Relaxed structures: P63mc CdBr2(0001) [4H polytype] on Fm-3m HfO2(111)

3 cells of CdBr2(0001) on 4 of HfO2(111), with [01-10] along [10-1]; the film is strained by +3.1% and +3.1% in the plane and −2.4% along its normal. The learned potential PET-MAD placed the film on the substrate, for up to three pairs of terminations. DFT then relaxed up to 6 Å on each side of the interface, with the rest of the substrate held and the rest of the film rigid, and the same atoms of each slab alone.

The strained slab of P63mc CdBr2(0001) [4H polytype] alone (24 Br and 12 Cd atoms), relaxed in r2SCAN+rVV10:
36
Lattice="7.1247 0 0 -3.5624 6.1702 0 0 0 34.56" pbc="T T F"
Br 5.906 0.095 6.578
Br 2.344 2.151 6.578
Br -1.219 4.208 6.578
Cd 1.158 0.095 8.085
Cd 4.72 2.152 8.085
Cd 1.158 4.208 8.085
Br 3.532 0.093 9.588
Br -0.03 2.15 9.588
Br 3.532 4.206 9.588
Br 5.91 0.095 12.677
Br 2.347 2.152 12.677
Br -1.215 4.208 12.677
Cd 3.535 0.096 14.189
Cd -0.028 2.153 14.189
Cd 3.535 4.21 14.189
Br 1.16 0.097 15.707
Br 4.722 2.153 15.707
Br 1.16 4.21 15.707
Br 5.909 0.097 18.833
Br 2.346 2.154 18.833
Br -1.216 4.211 18.833
Cd 1.159 0.096 20.345
Cd 4.721 2.153 20.345
Cd 1.159 4.209 20.345
Br 3.533 0.096 21.862
Br -0.03 2.153 21.862
Br 3.533 4.21 21.862
Br 5.908 0.096 24.976
Br 2.346 2.152 24.976
Br -1.217 4.209 24.976
Cd 3.533 0.097 26.48
Cd -0.029 2.153 26.48
Cd 3.533 4.21 26.48
Br 1.158 0.097 27.982
Br 4.72 2.154 27.982
Br 1.158 4.211 27.982
